Relaxed point defects in MgAl2B28 (P1)

Each is one defect in a periodic cell, named by the atoms that it adds and removes. Nearby atoms may have rearranged, and its site needn't be the most stable one. Unless it was free, the lattice is the bulk crystal's, which may come from another functional.

One interstitial Al atom (Al13B168Mg6, charge +2, atomic moments summing to 0.5 μB), relaxed in r2SCAN:
187
Lattice="-4.791 3.2463 -10.1653 4.977 -3.421 -10.1658 -11.7068 -6.6665 0.0016" pbc="T T T"
B -1.65 -1.463 -19.7
B -3.079 -2.472 -19.376
B -5.901 -3.924 -18.469
B -7.338 -4.988 -18.141
B -1.213 -0.996 -18.055
B -5.577 -2.185 -18.045
B -3.82 -2.077 -17.787
Mg -9.228 -6.379 -17.461
B -11.897 -6.327 -17.484
B -4.677 -3.507 -17.214
B 0.355 -1.332 -17.202
B -1.991 0.396 -17.219
B -8.79 -3.985 -17.14
B -2.604 -1.229 -16.855
B -1.159 -2.271 -16.82
Al -6.819 -3.94 -16.386
B -11.14 -6.833 -15.881
B -12.585 -5.781 -15.918
B -5.435 -5.773 -15.932
B -4.944 -4.074 -15.587
B -6.937 -6.726 -15.542
B -9.068 -4.518 -15.498
B -7.185 -1.792 -15.498
B -0.022 -1.799 -15.499
B -2.385 -0.071 -15.521
B -1.843 -1.744 -15.258
B -9.93 -5.984 -14.957
B -8.185 -5.868 -14.68
B -10.641 -4.312 -14.687
B -3.468 -4.345 -14.702
B -0.788 -0.402 -14.714
B -3.631 0.783 -14.667
B -6.417 -3.061 -14.581
B 0.751 -3.06 -14.585
B -7.832 -4.12 -14.261
B -0.675 -4.132 -14.268
B -9.348 -3.151 -14.277
B -2.193 -3.183 -14.291
Al -12.751 -4.722 -13.778
Al -5.452 -4.651 -13.656
B -9.178 -6.506 -13.356
B -10.673 -5.554 -13.401
B -3.515 -5.609 -13.383
Al -6.997 -7.354 -13.261
B -4.639 0.156 -13.342
Al -2.601 -0.908 -13.202
B -0.423 0.029 -13.06
B -4.966 -6.625 -13.04
B -7.886 -5.321 -12.969
B -10.354 -3.803 -12.979
B -3.209 -3.849 -12.977
B 1.153 -2.604 -12.951
B -3.349 1.341 -12.959
B -6.018 -2.593 -12.942
B -8.596 -3.672 -12.698
B -1.443 -3.698 -12.709
B -9.466 -7.98 -12.401
B -4.947 -1.309 -12.395
B -2.309 -5.17 -12.151
B -9.457 -5.14 -12.167
B -6.397 -5.656 -12.055
B -11.575 -2.967 -12.13
B -4.446 -3.003 -12.119
B 2.719 -2.999 -12.116
B -6.778 -1.193 -12.142
B 0.396 -1.218 -12.138
B -1.88 1.014 -12.057
B -4.925 1.504 -12.132
B -7.367 -2.834 -11.764
B -0.22 -2.846 -11.767
B -13.095 -3.89 -11.71
B -5.959 -3.929 -11.679
B 1.203 -3.93 -11.684
Al -11.671 -5.718 -11.252
B -10.163 -7.423 -10.854
B -3.012 -7.377 -10.876
B -5.631 -0.714 -10.876
B -8.742 -8.488 -10.786
B -11.344 -1.798 -10.792
B -4.211 -1.816 -10.789
B -4.529 -8.322 -10.457
B -9.706 -5.69 -10.528
B -2.585 -5.69 -10.537
B -7.146 -1.652 -10.451
B -5.196 0.979 -10.521
B -6.662 -6.173 -10.432
B -4.809 -3.462 -10.42
B 2.353 -3.463 -10.416
B -11.956 -3.426 -10.431
B 0.008 -1.681 -10.441
B -9.277 0.509 -10.422
B -2.124 0.491 -10.402
Mg -2.232 -3.417 -10.24
Mg 4.944 -3.416 -10.198
B -13.774 -3.345 -10.153
Mg -9.247 -3.271 -10.158
B -6.626 -3.348 -10.15
B 0.533 -3.359 -10.148
B -7.519 -7.622 -9.862
B -2.978 -0.957 -9.861
B -10.132 -0.931 -9.857
B -5.762 -7.482 -9.609
B -8.241 -5.967 -9.599
B -1.104 -5.945 -9.6
B -12.732 -2.026 -9.628
B -5.575 -2.039 -9.631
B 1.579 -2.04 -9.616
B -8.374 -0.802 -9.602
B -1.22 -0.836 -9.592
B -3.718 0.722 -9.599
B -11.172 -4.688 -9.508
B -4.023 -4.714 -9.546
B -12.612 -5.751 -9.172
B -5.442 -5.726 -9.22
B -14.116 -4.803 -9.229
B -6.962 -4.806 -9.233
B 0.196 -4.807 -9.225
Al -3.386 -6.512 -8.872
Al -6.046 0.113 -8.893
Al -10.442 -6.497 -8.759
B -6.752 -8.128 -8.256
B -8.265 -7.187 -8.3
B -9.366 -1.451 -8.255
B -2.209 -1.464 -8.25
B -3.717 -0.506 -8.305
B -5.147 -1.564 -7.98
B 2.006 -1.593 -7.965
B -5.481 -6.96 -7.894
B -7.948 -5.432 -7.887
B -10.753 -4.237 -7.87
B -3.584 -4.243 -7.896
B -8.09 -0.294 -7.885
B -0.919 -0.311 -7.884
B -3.391 1.242 -7.887
B -13.349 -5.319 -7.614
B -6.192 -5.318 -7.632
Mg 0.13 -3.022 -7.266
B -9.719 -2.902 -7.328
B -2.558 -2.906 -7.322
Mg -6.981 -2.971 -7.248
B -7.048 -6.752 -7.06
B -11.532 -2.837 -7.07
B -4.36 -2.841 -7.076
B -2.492 -0.087 -7.053
B -9.182 -4.583 -7.043
B -2.019 -4.581 -7.034
B -6.601 -0.564 -6.978
B 0.547 -0.579 -6.959
B -3.537 -5.511 -6.651
B -12.142 -4.469 -6.693
B -4.975 -4.469 -6.703
B -10.701 -5.52 -6.641
Al -9.201 -7.24 -6.193
Al -4.65 -0.556 -6.207
B -3.247 -2.354 -5.764
B -8.961 -3.41 -5.733
B -1.801 -3.407 -5.72
B -7.301 -7.298 -5.435
B -4.75 -3.308 -5.381
B -2.758 -0.642 -5.424
B -9.56 -5.04 -5.343
B -6.879 -1.115 -5.341
B 0.281 -1.109 -5.318
B -11.378 -4.975 -5.092
B -4.214 -4.971 -5.096
B -7.743 -2.58 -4.8
B -0.587 -2.568 -4.783
B -10.31 -3.64 -4.559
B -3.151 -3.637 -4.552
B -5.999 -2.458 -4.525
B -1.293 -0.909 -4.517
B -8.783 -6.28 -4.424
B -10.201 -7.371 -4.083
B -11.724 -6.406 -4.093
Al -3.31 -1.264 -3.516
B -6.986 -3.093 -3.197
B -1.347 -2.171 -3.204
Al -4.827 -3.904 -3.097
B -2.788 -3.198 -2.862
B -8.356 -5.842 -2.79
B -5.711 -1.901 -2.805
B -1.025 -0.415 -2.795
B -10.966 -6.936 -2.52
B -7.282 -4.546 -2.233
B -9.128 -4.44 -1.985
B -4.213 -2.225 -1.88
B -9.729 -6.08 -1.601

One interstitial B atom (Al12B169Mg6, charge +1), loosely relaxed in r2SCAN:
187
Lattice="-4.791 3.2463 -10.1653 4.977 -3.421 -10.1658 -11.7068 -6.6665 0.0016" pbc="T T T"
B -1.642 -1.444 -19.699
B -3.071 -2.457 -19.378
B -5.893 -3.913 -18.467
B -7.325 -4.976 -18.137
B -5.57 -2.171 -18.045
B -1.204 -0.983 -18.049
B -3.813 -2.06 -17.788
B -11.887 -6.314 -17.475
Mg -9.205 -6.377 -17.422
B -4.668 -3.494 -17.217
B 0.361 -1.319 -17.195
B -1.983 0.409 -17.224
B -8.78 -3.97 -17.137
B -2.593 -1.214 -16.854
B -1.16 -2.258 -16.802
Al -6.816 -3.933 -16.389
B -11.141 -6.817 -15.867
B -12.584 -5.771 -15.911
B -5.426 -5.765 -15.928
B -4.935 -4.055 -15.586
B -6.931 -6.717 -15.542
B -9.057 -4.508 -15.494
B -7.181 -1.779 -15.5
B -0.019 -1.779 -15.484
B -2.383 -0.053 -15.518
B -1.839 -1.71 -15.24
B -9.925 -5.968 -14.941
B -8.177 -5.855 -14.682
B -10.623 -4.311 -14.675
B -3.473 -4.341 -14.695
B -0.802 -0.378 -14.686
B -3.614 0.788 -14.674
B 0.757 -3.056 -14.585
B -6.405 -3.042 -14.584
B -7.822 -4.109 -14.262
B -0.662 -4.129 -14.268
B -2.182 -3.196 -14.3
B -9.34 -3.146 -14.264
Al -12.668 -4.656 -13.723
Al -5.512 -4.689 -13.694
B -3.523 -5.59 -13.374
Al -7.002 -7.338 -13.258
B -9.161 -6.484 -13.35
B -10.657 -5.555 -13.347
B -4.6 0.165 -13.348
Al -2.825 -1.39 -13.067
B -0.385 0.106 -13.063
B -4.958 -6.613 -13.029
B -7.875 -5.306 -12.964
B -10.342 -3.812 -12.957
B -3.185 -3.829 -12.973
B 1.152 -2.588 -12.951
B -3.31 1.326 -12.966
B -6.017 -2.596 -12.941
B -8.581 -3.672 -12.695
B -1.413 -3.71 -12.7
B -9.461 -7.957 -12.395
B -4.967 -1.303 -12.387
B -2.302 -5.156 -12.138
B -9.445 -5.139 -12.138
B -11.566 -2.976 -12.111
B -4.431 -2.977 -12.109
B 2.722 -2.988 -12.117
B -6.771 -1.187 -12.146
B 0.417 -1.184 -12.133
B -1.825 1.088 -12.069
B -4.9 1.507 -12.136
B -6.38 -5.647 -12.043
B -0.19 -2.871 -11.782
B -7.358 -2.83 -11.761
B -1.392 -0.56 -11.816
B -13.063 -3.904 -11.678
B -5.941 -3.926 -11.686
B 1.226 -3.929 -11.679
B -10.148 -7.361 -10.861
B -2.999 -7.368 -10.881
B -5.631 -0.703 -10.87
B -8.744 -8.467 -10.785
B -11.34 -1.79 -10.784
B -4.215 -1.805 -10.759
B -4.515 -8.308 -10.455
B -9.73 -5.672 -10.533
B -2.578 -5.681 -10.53
B -7.139 -1.641 -10.453
B 0.017 -1.64 -10.487
B -5.194 0.992 -10.523
B -6.66 -6.158 -10.42
B -4.791 -3.453 -10.413
B -11.936 -3.434 -10.416
B 2.357 -3.445 -10.413
B -9.268 0.516 -10.422
B -2.098 0.513 -10.403
Mg -6.736 -10.056 -10.207
Mg -9.363 -3.372 -10.226
B -13.755 -3.329 -10.154
B -6.613 -3.343 -10.151
B 0.528 -3.336 -10.159
Mg -2.153 -3.461 -10.087
B -7.512 -7.605 -9.855
B -10.123 -0.926 -9.856
B -3.009 -0.939 -9.84
B -5.751 -7.468 -9.603
B -8.247 -5.945 -9.596
B -1.093 -5.939 -9.598
B -12.714 -2.019 -9.629
B -5.574 -2.029 -9.625
B 1.589 -2.011 -9.625
B -8.367 -0.796 -9.603
B -1.22 -0.788 -9.632
B -3.71 0.729 -9.608
B -11.161 -4.699 -9.544
B -4.012 -4.708 -9.54
B -12.571 -5.705 -9.201
B -5.438 -5.713 -9.211
B -14.094 -4.787 -9.24
B -6.954 -4.798 -9.228
B 0.2 -4.792 -9.228
Al -3.421 -6.546 -8.897
Al -6.036 0.141 -8.883
Al -10.475 -6.471 -8.834
B -6.742 -8.116 -8.25
B -8.256 -7.169 -8.297
B -2.202 -1.451 -8.274
B -9.356 -1.442 -8.254
B -3.715 -0.486 -8.292
B 2.009 -1.564 -7.972
B -5.151 -1.549 -7.972
B -5.474 -6.95 -7.886
B -7.936 -5.421 -7.88
B -10.734 -4.232 -7.887
B -3.581 -4.232 -7.892
B -8.083 -0.279 -7.887
B -0.906 -0.283 -7.899
B -3.381 1.255 -7.894
B -13.333 -5.31 -7.633
B -6.183 -5.309 -7.625
Mg -7.02 -2.971 -7.31
B -9.71 -2.892 -7.32
B -2.554 -2.893 -7.327
Mg 0.2 -3.004 -7.174
B -7.037 -6.742 -7.051
B -11.517 -2.83 -7.071
B -4.359 -2.828 -7.071
B -2.476 -0.079 -7.061
B -9.171 -4.571 -7.032
B -2.013 -4.569 -7.035
B -6.598 -0.556 -6.971
B 0.559 -0.56 -6.974
B -3.532 -5.502 -6.65
B -12.126 -4.46 -6.699
B -4.971 -4.457 -6.699
B -10.688 -5.507 -6.642
Al -9.189 -7.228 -6.192
Al -4.636 -0.527 -6.215
B -3.24 -2.339 -5.765
B -8.954 -3.401 -5.723
B -1.794 -3.394 -5.725
B -7.292 -7.293 -5.426
B -4.746 -3.296 -5.377
B -2.746 -0.636 -5.427
B -9.55 -5.03 -5.334
B -6.88 -1.106 -5.34
B 0.289 -1.097 -5.322
B -11.37 -4.964 -5.088
B -4.209 -4.96 -5.093
B -7.744 -2.566 -4.791
B -0.575 -2.558 -4.784
B -10.304 -3.63 -4.552
B -3.145 -3.625 -4.553
B -5.997 -2.443 -4.522
B -1.278 -0.901 -4.52
B -8.776 -6.277 -4.418
B -10.189 -7.371 -4.084
B -11.711 -6.401 -4.091
Al -3.271 -1.244 -3.504
B -6.99 -3.078 -3.189
B -1.323 -2.178 -3.204
Al -4.83 -3.923 -3.092
B -2.783 -3.195 -2.867
B -8.352 -5.835 -2.774
B -5.702 -1.902 -2.805
B -1.014 -0.413 -2.797
B -10.946 -6.938 -2.523
B -7.27 -4.548 -2.232
B -9.119 -4.432 -1.982
B -4.201 -2.226 -1.887
B -9.707 -6.077 -1.597

One interstitial B atom (Al12B169Mg6, charge +3), relaxed in r2SCAN:
187
Lattice="-4.791 3.2463 -10.1653 4.977 -3.421 -10.1658 -11.7068 -6.6665 0.0016" pbc="T T T"
B -1.646 -1.475 -19.701
B -3.078 -2.478 -19.384
B -5.896 -3.934 -18.478
B -7.343 -4.991 -18.149
B -1.208 -1.003 -18.061
B -5.573 -2.195 -18.05
B -3.818 -2.086 -17.794
B -11.89 -6.328 -17.488
Mg -9.208 -6.359 -17.326
B -4.675 -3.518 -17.223
B 0.356 -1.333 -17.198
B -1.987 0.391 -17.236
B -8.789 -3.984 -17.142
B -2.602 -1.234 -16.873
B -1.157 -2.278 -16.823
Al -6.818 -3.941 -16.39
B -11.141 -6.834 -15.878
B -12.583 -5.78 -15.932
B -5.44 -5.783 -15.947
B -4.944 -4.084 -15.598
B -6.942 -6.736 -15.547
B -9.063 -4.519 -15.496
B -7.18 -1.799 -15.499
B -0.016 -1.799 -15.496
B -2.377 -0.068 -15.547
B -1.841 -1.737 -15.282
B -9.934 -5.987 -14.947
B -8.189 -5.87 -14.682
B -10.633 -4.325 -14.691
B -3.477 -4.343 -14.703
B -0.794 -0.392 -14.714
B -3.598 0.788 -14.66
B -6.412 -3.062 -14.585
B 0.749 -3.061 -14.58
B -7.831 -4.124 -14.263
B -0.674 -4.124 -14.259
B -9.351 -3.16 -14.272
B -2.201 -3.172 -14.271
Al -12.68 -4.742 -13.811
Al -5.468 -4.66 -13.667
B -9.182 -6.508 -13.351
B -10.686 -5.592 -13.373
B -3.52 -5.615 -13.393
Al -7.029 -7.335 -13.26
Al -2.515 -0.857 -13.335
B -4.578 0.154 -13.327
B -4.973 -6.629 -13.05
B -7.895 -5.318 -12.965
B -3.21 -3.857 -12.974
B -10.361 -3.833 -12.976
B -0.458 0.042 -13.001
B -5.996 -2.597 -12.949
B 1.147 -2.599 -12.942
B -3.31 1.366 -12.909
B -8.594 -3.682 -12.701
B -1.442 -3.694 -12.699
B -9.472 -7.982 -12.395
B -4.897 -1.327 -12.39
B -9.475 -5.156 -12.151
B -2.309 -5.176 -12.153
B -11.561 -2.949 -12.161
B -6.747 -1.19 -12.152
B -6.395 -5.654 -12.057
B -4.431 -3.017 -12.117
B 2.72 -3.006 -12.117
B 0.388 -1.2 -12.138
B -4.9 1.503 -12.123
B -1.757 1.021 -12.023
B -13.085 -3.83 -11.774
B -7.349 -2.832 -11.777
B -0.209 -2.846 -11.765
B -5.948 -3.934 -11.686
B 1.204 -3.936 -11.68
B -10.182 -7.39 -10.871
B -3.014 -7.373 -10.881
B -5.602 -0.719 -10.881
B -8.754 -8.482 -10.792
B -11.33 -1.767 -10.808
B -4.192 -1.836 -10.786
B -4.532 -8.301 -10.474
B -9.771 -5.683 -10.543
B -2.588 -5.7 -10.54
B -12.759 -4.905 -10.514
B -11.901 -3.372 -10.457
B -7.124 -1.651 -10.462
B -5.181 0.978 -10.514
B -6.667 -6.169 -10.436
B -4.797 -3.472 -10.42
B 2.352 -3.469 -10.419
B 0.019 -1.671 -10.45
B -2.147 0.407 -10.391
B -9.271 0.503 -10.429
Mg -2.175 -3.463 -10.204
Mg -9.18 -3.399 -10.188
Mg 4.848 -3.365 -10.239
B -13.774 -3.336 -10.163
B -6.608 -3.348 -10.156
B 0.539 -3.358 -10.148
B -7.524 -7.613 -9.871
B -10.118 -0.938 -9.866
B -2.987 -0.997 -9.835
B -5.765 -7.482 -9.613
B -1.098 -5.954 -9.607
B -8.261 -5.949 -9.601
B -11.188 -4.769 -9.626
B -12.726 -2.016 -9.632
B -5.56 -2.045 -9.63
B 1.586 -2.046 -9.629
B -1.213 -0.88 -9.574
B -8.363 -0.81 -9.613
B -3.724 0.709 -9.59
B -4.016 -4.717 -9.548
B -5.437 -5.727 -9.224
B -14.118 -4.82 -9.217
B -6.957 -4.808 -9.236
B 0.198 -4.814 -9.231
B -12.6 -5.829 -9.123
Al -3.374 -6.497 -8.856
Al -6.068 0.091 -8.908
Al -10.401 -6.556 -8.836
B -6.746 -8.13 -8.263
B -8.253 -7.186 -8.308
B -9.366 -1.465 -8.272
B -3.72 -0.511 -8.291
B -2.202 -1.484 -8.245
B -5.141 -1.564 -7.975
B 2.017 -1.603 -7.97
B -5.475 -6.961 -7.9
B -7.943 -5.434 -7.893
B -10.804 -4.247 -7.905
B -3.579 -4.246 -7.895
B -8.091 -0.306 -7.89
B -3.394 1.224 -7.865
B -0.912 -0.348 -7.85
B -13.353 -5.334 -7.595
B -6.186 -5.317 -7.634
B -9.736 -2.915 -7.358
Mg -6.988 -2.981 -7.274
Mg 0.143 -3.031 -7.298
B -2.548 -2.916 -7.318
B -7.037 -6.751 -7.07
B -9.196 -4.593 -7.07
B -11.543 -2.845 -7.083
B -4.351 -2.845 -7.075
B -2.012 -4.59 -7.034
B -6.6 -0.564 -6.978
B 0.567 -0.591 -6.972
B -2.493 -0.098 -7.038
B -10.708 -5.532 -6.668
B -12.149 -4.48 -6.697
B -4.971 -4.469 -6.701
B -3.536 -5.514 -6.648
Al -9.178 -7.218 -6.224
Al -4.661 -0.597 -6.176
B -8.969 -3.413 -5.755
B -3.23 -2.36 -5.761
B -1.782 -3.418 -5.718
B -7.287 -7.294 -5.451
B -9.564 -5.044 -5.363
B -4.741 -3.302 -5.38
B -2.747 -0.652 -5.417
B -6.883 -1.102 -5.341
B 0.307 -1.117 -5.317
B -11.377 -4.987 -5.101
B -4.212 -4.972 -5.093
B -7.746 -2.573 -4.812
B -0.559 -2.58 -4.778
B -10.315 -3.65 -4.571
B -3.135 -3.641 -4.552
B -5.997 -2.446 -4.527
B -1.268 -0.922 -4.519
B -8.767 -6.291 -4.44
B -10.17 -7.373 -4.08
B -11.705 -6.418 -4.102
Al -3.274 -1.242 -3.49
B -6.984 -3.088 -3.202
B -1.315 -2.189 -3.199
Al -4.805 -3.909 -3.105
B -2.764 -3.197 -2.868
B -8.355 -5.809 -2.831
B -5.706 -1.903 -2.805
B -1.013 -0.425 -2.797
B -10.956 -6.926 -2.524
B -7.269 -4.54 -2.249
B -9.131 -4.429 -1.996
B -4.204 -2.234 -1.887
B -9.736 -6.061 -1.617

One interstitial B atom (Al12B169Mg6, charge -1), loosely relaxed in r2SCAN:
187
Lattice="-4.791 3.2463 -10.1653 4.977 -3.421 -10.1658 -11.7068 -6.6665 0.0016" pbc="T T T"
B -1.644 -1.453 -19.724
B -3.078 -2.47 -19.39
B -5.905 -3.92 -18.473
B -7.337 -4.986 -18.149
B -5.581 -2.178 -18.059
B -1.217 -0.99 -18.076
B -3.825 -2.068 -17.803
B -11.902 -6.318 -17.505
Mg -9.187 -6.419 -17.433
B -8.796 -3.989 -17.153
B -4.685 -3.499 -17.225
B 0.352 -1.322 -17.22
B -1.995 0.409 -17.249
B -2.607 -1.22 -16.879
B -1.166 -2.262 -16.836
Al -6.841 -3.99 -16.371
B -11.144 -6.824 -15.895
B -12.593 -5.772 -15.94
B -5.442 -5.781 -15.931
B -4.948 -4.068 -15.595
B -2.386 -0.063 -15.556
B -6.94 -6.741 -15.537
B -9.072 -4.525 -15.503
B -7.199 -1.799 -15.515
B -0.031 -1.791 -15.523
B -1.844 -1.731 -15.278
B -9.934 -5.981 -14.954
B -8.191 -5.884 -14.678
B -10.646 -4.326 -14.692
B -3.47 -4.326 -14.705
B -0.79 -0.389 -14.733
B -3.643 0.767 -14.693
B -6.425 -3.055 -14.588
B 0.749 -3.053 -14.609
B -7.842 -4.127 -14.269
B -0.677 -4.124 -14.283
B -9.364 -3.162 -14.278
B -2.193 -3.16 -14.294
Al -12.688 -4.688 -13.695
Al -5.461 -4.644 -13.665
B -10.696 -5.576 -13.381
B -3.513 -5.587 -13.392
B -4.597 0.117 -13.356
B -9.208 -6.504 -13.34
Al -2.446 -0.713 -13.244
Al -6.918 -7.254 -13.086
B -4.919 -6.584 -13.039
B -7.904 -5.313 -12.969
B -10.365 -3.824 -12.973
B -3.206 -3.832 -12.982
B 1.132 -2.582 -12.967
B -0.429 0.052 -13.042
B -3.349 1.348 -12.968
B -6.017 -2.584 -12.944
B -8.603 -3.686 -12.702
B -1.442 -3.689 -12.717
B -9.561 -7.932 -12.415
B -4.944 -1.304 -12.395
B -2.309 -5.157 -12.157
B -4.935 1.412 -12.166
B -9.485 -5.149 -12.148
B -11.578 -2.991 -12.123
B -4.446 -2.99 -12.122
B 2.702 -2.94 -12.118
B -6.784 -1.193 -12.145
B 0.35 -1.193 -12.143
B -6.367 -5.577 -12.026
B -1.851 1.025 -12.048
B -7.375 -2.829 -11.768
B -0.216 -2.84 -11.786
B -13.074 -3.926 -11.694
B -5.956 -3.905 -11.683
B 1.22 -3.936 -11.71
B -10.217 -7.377 -10.875
B -3.007 -7.378 -10.887
B -5.643 -0.709 -10.881
B -8.785 -8.461 -10.768
B -11.35 -1.809 -10.794
B -4.212 -1.804 -10.798
B -4.526 -8.322 -10.469
B -9.761 -5.68 -10.536
B -2.583 -5.68 -10.541
B -7.155 -1.651 -10.454
B -0.017 -1.67 -10.461
B -5.203 0.991 -10.531
B -6.67 -6.16 -10.432
B -11.945 -3.457 -10.428
B -4.808 -3.45 -10.423
B 2.341 -3.449 -10.423
B -9.28 0.504 -10.43
B -2.118 0.507 -10.435
Mg -6.73 -10.021 -10.198
Mg -9.375 -3.402 -10.222
Mg -2.211 -3.388 -10.221
B 0.529 -3.353 -10.164
B -13.761 -3.345 -10.158
B -6.63 -3.339 -10.152
B -7.552 -7.596 -9.864
B -10.134 -0.938 -9.863
B -2.987 -0.935 -9.875
B -5.774 -7.48 -9.623
B -8.271 -5.94 -9.608
B -1.104 -5.947 -9.608
B -11.175 -4.709 -9.55
B -4.021 -4.711 -9.554
B -12.724 -2.03 -9.638
B -5.582 -2.028 -9.638
B 1.553 -2.035 -9.635
B -8.379 -0.804 -9.608
B -1.235 -0.82 -9.616
B -3.718 0.723 -9.616
B -12.603 -5.728 -9.224
B -5.449 -5.726 -9.227
B -14.114 -4.806 -9.242
B -6.964 -4.805 -9.241
B 0.195 -4.805 -9.243
Al -10.556 -6.519 -8.874
Al -3.418 -6.543 -8.903
Al -6.027 0.135 -8.899
B -6.767 -8.116 -8.269
B -8.281 -7.161 -8.306
B -2.219 -1.455 -8.267
B -9.369 -1.447 -8.258
B -3.727 -0.501 -8.321
B -5.163 -1.565 -7.985
B 1.988 -1.568 -7.982
B -5.49 -6.964 -7.903
B -7.945 -5.419 -7.894
B -10.737 -4.237 -7.91
B -3.595 -4.247 -7.905
B -8.095 -0.286 -7.898
B -0.935 -0.298 -7.905
B -3.396 1.243 -7.9
B -13.347 -5.324 -7.639
B -6.196 -5.323 -7.638
Mg -7.043 -2.982 -7.326
Mg 0.142 -2.986 -7.282
B -9.721 -2.901 -7.331
B -2.573 -2.906 -7.337
B -7.058 -6.749 -7.062
B -11.525 -2.842 -7.076
B -4.379 -2.846 -7.086
B -2.506 -0.088 -7.073
B -9.172 -4.571 -7.05
B -2.031 -4.584 -7.049
B -6.61 -0.561 -6.991
B 0.542 -0.573 -6.991
B -10.679 -5.51 -6.679
B -3.546 -5.522 -6.663
B -12.129 -4.472 -6.712
B -4.986 -4.475 -6.715
Al -9.222 -7.229 -6.199
Al -4.652 -0.521 -6.242
B -3.269 -2.362 -5.779
B -8.972 -3.411 -5.724
B -1.818 -3.417 -5.74
B -7.319 -7.309 -5.433
B -9.564 -5.045 -5.353
B -4.767 -3.314 -5.392
B -6.882 -1.103 -5.351
B -2.779 -0.652 -5.449
B 0.282 -1.113 -5.338
B -11.374 -5.008 -5.147
B -4.228 -4.978 -5.109
B -7.751 -2.563 -4.806
B -0.588 -2.592 -4.823
B -10.338 -3.651 -4.556
B -3.172 -3.646 -4.568
B -1.323 -0.978 -4.568
B -6.008 -2.453 -4.536
B -8.79 -6.299 -4.422
B -11.789 -6.377 -4.164
B -10.215 -7.389 -4.113
Al -3.37 -1.291 -3.565
B -6.99 -3.082 -3.203
B -1.378 -2.208 -3.229
Al -4.856 -3.952 -3.096
B -2.815 -3.216 -2.874
B -1.072 -0.547 -2.863
B -8.359 -5.847 -2.784
B -5.711 -1.897 -2.817
B -12.258 -5.724 -2.457
B -10.965 -6.93 -2.443
B -7.282 -4.556 -2.241
B -9.126 -4.435 -1.987
B -4.214 -2.237 -1.896
B -9.665 -6.112 -1.601
